Relaxed crystal structures

LuBO3 (Pnma), relaxed in r2SCAN:
{"group": "Pnma", "cell": {"a": 6.267, "b": 8.164, "c": 4.488}, "sites": [["Lu", "4a", 0, 0, 0], ["B", "4c", 0.6321, 0.25, 0.0202], ["O", "4c", 0.5367, 0.25, 0.2948], ["O", "8d", 0.6811, 0.1032, 0.8836]]}
